Relaxed structures: Pmna PdP2O6(210) on P4mm BaTiO3(100)

1 cell of PdP2O6(210) on 4 of BaTiO3(100), with [001] along [001]; the film is strained by +3.4% and −2.7% in the plane and −1.1% along its normal. The learned potential PET-MAD placed the film on the substrate, for up to three pairs of terminations. DFT then relaxed up to 6 Å on each side of the interface, with the rest of the substrate held and the rest of the film rigid, and the same atoms of each slab alone.

The interface (20 Ba, 120 O, 20 P, 10 Pd and 20 Ti atoms), relaxed in r2SCAN+rVV10:
190
Lattice="0 4.0379 0 -15.9046 0 0 0 0 51.2" pbc="T T F"
O -15.808 1.929 6.678
O -11.832 1.929 6.678
O -7.856 1.929 6.678
O -3.88 1.929 6.678
O -13.87 3.887 6.7
O -9.893 3.887 6.7
O -5.917 3.887 6.7
O -1.941 3.887 6.7
Ti -13.992 2.096 6.811
Ti -10.016 2.096 6.811
Ti -6.04 2.096 6.811
Ti -2.064 2.096 6.811
Ba -11.947 0.009 8.611
Ba -7.971 0.009 8.611
Ba -3.995 0.009 8.611
Ba -0.019 0.009 8.611
O -13.894 1.966 8.691
O -9.918 1.966 8.691
O -5.942 1.966 8.691
O -1.965 1.966 8.691
O -15.856 1.962 10.678
O -11.88 1.962 10.678
O -7.904 1.962 10.678
O -3.928 1.962 10.678
Ti -13.986 2.101 10.696
Ti -10.009 2.101 10.696
Ti -6.033 2.101 10.696
Ti -2.057 2.101 10.696
O -13.897 3.935 10.681
O -9.921 3.935 10.681
O -5.945 3.935 10.681
O -1.969 3.935 10.681
Ba -11.928 0.013 12.664
Ba -7.952 0.013 12.664
Ba -3.976 0.013 12.664
Ba 0 0.013 12.664
O -13.917 1.974 12.664
O -9.94 1.974 12.664
O -5.964 1.974 12.664
O -1.988 1.974 12.664
O -11.928 1.974 14.652
O -7.952 1.974 14.652
O -3.976 1.974 14.652
O 0 1.974 14.652
Ti -13.917 2.087 14.652
Ti -9.94 2.087 14.652
Ti -5.964 2.087 14.652
Ti -1.988 2.087 14.652
O -13.917 3.953 14.652
O -9.94 3.953 14.652
O -5.964 3.953 14.652
O -1.988 3.953 14.652
Ba -11.928 0.013 16.64
Ba -7.952 0.013 16.64
Ba -3.976 0.013 16.64
Ba 0 0.013 16.64
O -13.917 1.974 16.64
O -9.94 1.974 16.64
O -5.964 1.974 16.64
O -1.988 1.974 16.64
O -11.928 1.974 18.628
O -7.952 1.974 18.628
O -3.976 1.974 18.628
O 0 1.974 18.628
Ti -13.917 2.087 18.628
Ti -9.94 2.087 18.628
Ti -5.964 2.087 18.628
Ti -1.988 2.087 18.628
O -13.917 3.953 18.628
O -9.94 3.953 18.628
O -5.964 3.953 18.628
O -1.988 3.953 18.628
O -9.944 1.974 20.55
Ba -15.896 0.006 20.629
Ba -11.94 0.007 20.631
Ba -7.945 0.005 20.629
Ba -3.988 0.003 20.631
O -13.916 1.978 20.571
O -5.965 1.972 20.571
O -1.991 1.966 20.551
O -15.893 1.98 22.615
O -11.944 1.98 22.62
O -7.943 1.979 22.614
O -3.992 1.972 22.619
O -9.946 3.986 22.598
O -1.993 3.968 22.599
Ti -13.913 2.088 22.725
Ti -9.952 2.064 22.662
Ti -5.96 2.075 22.723
Ti -1.998 2.067 22.661
O -13.911 3.971 22.657
O -5.959 3.96 22.656
O -2 1.949 24.463
O -9.952 2.006 24.466
Ba -0.039 0.034 24.588
O -13.92 1.988 24.587
O -5.971 1.969 24.584
Ba -7.994 4.036 24.584
Ba -11.885 0.017 24.657
Ba -3.936 0.021 24.658
O -9.832 0.091 26.592
O -1.883 3.878 26.584
O -11.116 1.911 27.741
O -3.165 2.058 27.732
P -9.891 0.875 27.837
P -1.94 3.095 27.829
O -4.855 0.339 28.203
O -12.804 3.63 28.215
Pd -6.783 1.014 28.286
O -8.697 1.661 28.3
O -0.744 2.311 28.29
Pd -14.733 2.958 28.282
P -3.68 1.035 28.843
P -11.629 2.934 28.852
O -2.476 0.009 29.018
O -10.425 3.96 29.027
O -7.224 0.144 30.105
O -3.852 1.788 30.124
O -11.794 2.179 30.134
O -15.175 3.833 30.1
O -8.53 1.945 31.334
O -0.571 2.029 31.325
P -7.295 0.931 31.382
P -15.244 3.044 31.375
O -14.035 2.291 31.843
Pd -4.194 0.976 31.926
O -6.083 1.677 31.855
Pd -12.154 2.996 31.93
O -2.273 0.306 32.024
O -10.234 3.663 32.06
O -15.717 0.004 32.523
P -1.043 1.026 32.483
P -8.996 2.948 32.498
O -7.768 3.965 32.524
O -4.628 0.152 33.692
O -12.62 3.827 33.684
O -1.062 1.803 33.764
O -8.973 2.163 33.773
O -5.875 1.949 34.935
O -13.826 2.027 34.925
P -4.643 0.931 34.971
P -12.598 3.043 34.959
O -3.42 1.667 35.408
O -11.364 2.298 35.371
Pd -1.512 0.975 35.523
Pd -9.466 2.994 35.524
O -15.503 0.29 35.638
O -7.563 3.689 35.68
O -13.049 0.004 36.116
P -14.28 1.026 36.075
P -6.328 2.948 36.091
O -5.1 3.965 36.117
O -1.96 0.152 37.284
O -9.952 3.827 37.276
O -14.299 1.803 37.356
O -6.305 2.163 37.366
O -3.208 1.949 38.528
O -11.158 2.027 38.518
P -1.975 0.931 38.564
P -9.931 3.043 38.552
O -0.752 1.667 39.001
O -8.696 2.298 38.964
Pd -6.783 2.975 39.149
O -12.843 0.282 39.225
Pd -14.74 0.991 39.151
O -4.893 3.691 39.238
O -10.391 0.009 39.706
P -11.619 1.02 39.662
P -3.669 2.952 39.672
O -2.444 3.965 39.713
O -15.099 0.181 40.939
O -11.658 1.824 40.936
O -3.709 2.149 40.946
O -7.152 3.78 40.938
O -8.391 1.973 42.124
O -0.44 1.988 42.121
P -15.188 0.926 42.251
P -7.236 3.038 42.253
O -10.136 0.223 42.566
O -2.181 3.739 42.57
Pd -11.999 0.887 42.692
Pd -4.049 3.093 42.701
O -13.92 1.559 42.776
O -5.966 2.411 42.781
P -9.022 1.004 43.276
P -1.065 2.956 43.276
O -15.722 3.977 43.368
O -7.773 4.023 43.37
O -9.328 1.69 44.52
O -1.369 2.266 44.519

The strained slab of Pmna PdP2O6(210) alone (60 O, 20 P and 10 Pd atoms), relaxed in r2SCAN+rVV10:
90
Lattice="0 4.0379 0 -15.9046 0 0 0 0 32" pbc="T T F"
O -9.678 0.199 7.013
O -1.727 3.772 7.009
O -11.173 1.934 8.178
O -3.221 2.036 8.173
P -9.934 0.902 8.258
P -1.983 3.07 8.253
O -5.021 0.414 8.75
O -12.97 3.555 8.761
Pd -6.941 1.041 8.856
O -8.805 1.684 8.939
O -0.852 2.289 8.935
Pd -14.892 2.931 8.855
P -3.758 1.051 9.29
P -11.706 2.919 9.297
O -10.551 3.983 9.427
O -2.602 4.025 9.422
O -7.264 0.134 10.592
O -3.861 1.795 10.597
O -11.802 2.174 10.605
O -15.216 3.842 10.588
O -8.552 1.945 11.814
O -0.593 2.026 11.806
P -7.323 0.939 11.87
P -15.271 3.034 11.864
O -6.104 1.676 12.321
O -14.055 2.29 12.308
Pd -4.211 0.972 12.384
Pd -12.169 2.999 12.387
O -2.291 0.3 12.497
O -10.252 3.667 12.533
O -15.741 0.002 12.998
P -1.066 1.024 12.957
P -9.019 2.946 12.973
O -7.791 3.963 12.998
O -4.652 0.15 14.166
O -1.085 1.802 14.238
O -8.996 2.162 14.248
O -12.643 3.826 14.158
P -4.667 0.93 15.445
O -5.899 1.948 15.41
O -13.85 2.025 15.4
P -12.622 3.042 15.434
O -11.388 2.296 15.845
O -3.443 1.665 15.882
Pd -1.536 0.974 15.997
Pd -9.489 2.992 15.999
O -15.527 0.289 16.112
O -7.586 3.688 16.155
P -14.303 1.024 16.55
O -13.073 0.002 16.59
P -6.351 2.946 16.566
O -5.123 3.963 16.591
O -1.984 0.15 17.759
O -14.322 1.802 17.831
O -6.329 2.162 17.84
O -9.976 3.826 17.751
P -1.999 0.93 19.038
O -3.231 1.948 19.003
O -11.182 2.025 18.993
P -9.954 3.042 19.027
O -8.72 2.296 19.438
O -0.775 1.665 19.475
Pd -14.764 0.99 19.625
Pd -6.807 2.974 19.623
O -12.867 0.281 19.7
O -4.916 3.69 19.712
P -11.643 1.019 20.136
P -3.692 2.95 20.147
O -10.414 0.007 20.181
O -2.467 3.963 20.188
O -15.123 0.179 21.413
O -11.681 1.823 21.41
O -3.733 2.147 21.42
O -7.176 3.779 21.413
O -8.415 1.972 22.599
O -0.463 1.986 22.595
P -15.211 0.924 22.726
P -7.26 3.036 22.727
O -10.16 0.222 23.04
O -2.205 3.737 23.044
Pd -12.023 0.886 23.167
Pd -4.073 3.091 23.175
O -13.944 1.557 23.251
O -5.99 2.41 23.256
P -9.046 1.002 23.75
P -1.089 2.955 23.751
O -15.745 3.976 23.843
O -7.797 4.021 23.845
O -9.352 1.689 24.994
O -1.392 2.265 24.993

The interface (20 Ba, 120 O, 20 P, 10 Pd and 20 Ti atoms), relaxed in r2SCAN+rVV10:
190
Lattice="0 4.0379 0 -15.9046 0 0 0 0 50.4" pbc="T T F"
O -13.924 1.968 6.511
O -9.947 1.968 6.511
O -5.971 1.968 6.511
O -1.995 1.968 6.511
Ba -15.895 0.02 6.556
Ba -11.919 0.02 6.556
Ba -7.943 0.02 6.556
Ba -3.966 0.02 6.556
O -11.937 1.98 8.422
O -7.961 1.98 8.422
O -3.985 1.98 8.422
O -0.009 1.98 8.422
Ti -13.901 2.074 8.404
Ti -9.925 2.074 8.404
Ti -5.949 2.074 8.404
Ti -1.972 2.074 8.404
O -13.919 3.969 8.414
O -9.942 3.969 8.414
O -5.966 3.969 8.414
O -1.99 3.969 8.414
Ba -15.901 0.014 10.462
Ba -11.925 0.014 10.462
Ba -7.949 0.014 10.462
Ba -3.973 0.014 10.462
O -13.919 1.972 10.451
O -9.943 1.972 10.451
O -5.966 1.972 10.451
O -1.99 1.972 10.451
O -11.928 1.974 12.422
O -7.952 1.974 12.422
O -3.976 1.974 12.422
O 0 1.974 12.422
Ti -13.917 2.087 12.422
Ti -9.94 2.087 12.422
Ti -5.964 2.087 12.422
Ti -1.988 2.087 12.422
O -13.917 3.953 12.422
O -9.94 3.953 12.422
O -5.964 3.953 12.422
O -1.988 3.953 12.422
Ba -11.928 0.013 14.41
Ba -7.952 0.013 14.41
Ba -3.976 0.013 14.41
Ba 0 0.013 14.41
O -13.917 1.974 14.41
O -9.94 1.974 14.41
O -5.964 1.974 14.41
O -1.988 1.974 14.41
O -11.928 1.974 16.398
O -7.952 1.974 16.398
O -3.976 1.974 16.398
O 0 1.974 16.398
Ti -13.917 2.087 16.398
Ti -9.94 2.087 16.398
Ti -5.964 2.087 16.398
Ti -1.988 2.087 16.398
O -13.917 3.953 16.398
O -9.94 3.953 16.398
O -5.964 3.953 16.398
O -1.988 3.953 16.398
Ba -11.928 0.013 18.386
Ba -7.952 0.013 18.386
Ba -3.976 0.013 18.386
Ba 0 0.013 18.386
O -13.917 1.974 18.386
O -9.94 1.974 18.386
O -5.964 1.974 18.386
O -1.988 1.974 18.386
Ti -13.867 2.107 20.343
Ti -5.913 2.107 20.343
O -11.982 1.969 20.384
O -7.985 1.967 20.363
O -4.028 1.971 20.383
O -0.031 1.971 20.364
Ti -9.879 2.095 20.376
Ti -1.925 2.102 20.376
O -13.933 3.947 20.374
O -9.955 3.937 20.368
O -5.981 3.946 20.371
O -2.001 3.943 20.368
O -9.936 1.946 22.346
O -1.98 1.964 22.345
Ba -15.89 0.026 22.426
Ba -11.908 0.011 22.417
Ba -7.941 0.014 22.419
Ba -3.958 0.019 22.415
O -13.986 1.991 22.384
O -6.035 1.988 22.377
Ti -13.85 2.1 24.249
Ti -5.904 2.095 24.242
O -12.047 1.957 24.27
O -4.099 1.966 24.261
Ti -9.852 2.108 24.291
Ti -1.903 2.135 24.289
O -9.954 3.884 24.268
O -2.005 3.918 24.265
O -8.007 1.923 24.439
O -13.975 3.929 24.422
O -6.031 3.921 24.424
O -0.057 1.976 24.457
O -10.266 1.813 26.228
O -2.344 1.93 26.238
O -3.868 3.824 27.121
O -11.807 3.97 27.101
P -10.608 0.95 27.362
P -2.666 2.805 27.374
O -5.668 1.456 27.488
O -13.619 2.319 27.457
Pd -15.559 2.932 27.639
Pd -7.601 0.83 27.661
O -1.522 3.599 27.946
O -9.47 0.159 27.952
P -4.502 0.794 28.183
P -12.451 2.967 28.163
O -11.302 1.904 28.453
O -3.348 1.853 28.472
O -12.672 3.711 29.446
O -4.722 0.049 29.465
O -7.862 1.689 29.483
O -15.805 2.1 29.48
O -1.283 3.875 30.69
O -9.244 3.959 30.699
P -8.003 0.916 30.768
P -0.045 2.877 30.76
O -6.817 0.162 31.286
Pd -4.941 0.872 31.288
Pd -12.9 2.916 31.284
O -14.766 3.64 31.273
O -3.003 1.54 31.368
O -10.962 2.258 31.4
P -1.768 0.841 31.841
O -8.493 1.94 31.882
O -0.538 1.863 31.882
P -9.721 2.956 31.857
O -13.345 2.077 33.042
O -1.787 0.063 33.122
O -5.354 1.715 33.05
O -9.698 3.741 33.132
P -5.369 0.935 34.329
P -13.324 2.861 34.318
O -14.552 3.877 34.284
O -6.601 3.955 34.294
O -12.09 3.606 34.729
O -4.145 0.2 34.766
Pd -2.238 0.891 34.881
Pd -10.191 2.911 34.883
O -0.324 1.576 34.996
O -8.288 2.215 35.039
P -15.005 0.841 35.434
P -7.053 2.956 35.45
O -13.775 1.863 35.474
O -5.825 1.94 35.475
O -2.686 1.715 36.643
O -10.678 2.077 36.635
O -15.024 0.063 36.715
O -7.03 3.741 36.724
P -2.701 0.935 37.922
P -10.656 2.861 37.911
O -11.884 3.877 37.877
O -3.933 3.955 37.886
O -9.422 3.606 38.322
O -1.477 0.2 38.359
Pd -15.466 0.875 38.509
Pd -7.509 2.929 38.507
O -13.569 1.584 38.584
O -5.618 2.213 38.596
P -12.345 0.846 39.02
P -4.394 2.953 39.031
O -11.116 1.858 39.065
O -3.169 1.94 39.072
O -12.383 0.042 40.294
O -15.825 1.685 40.297
O -7.878 2.124 40.297
O -4.435 3.755 40.304
O -9.117 3.931 41.483
O -1.165 3.917 41.479
P -0.009 0.941 41.61
P -7.962 2.867 41.611
O -10.861 1.643 41.924
O -2.907 2.166 41.928
O -14.645 0.307 42.135
Pd -12.725 0.979 42.051
Pd -4.775 2.812 42.059
O -6.692 3.493 42.14
P -9.748 0.863 42.634
P -1.791 2.948 42.635
O -8.499 1.881 42.728
O -0.543 1.927 42.727
O -10.054 0.176 43.878
O -2.094 3.638 43.877
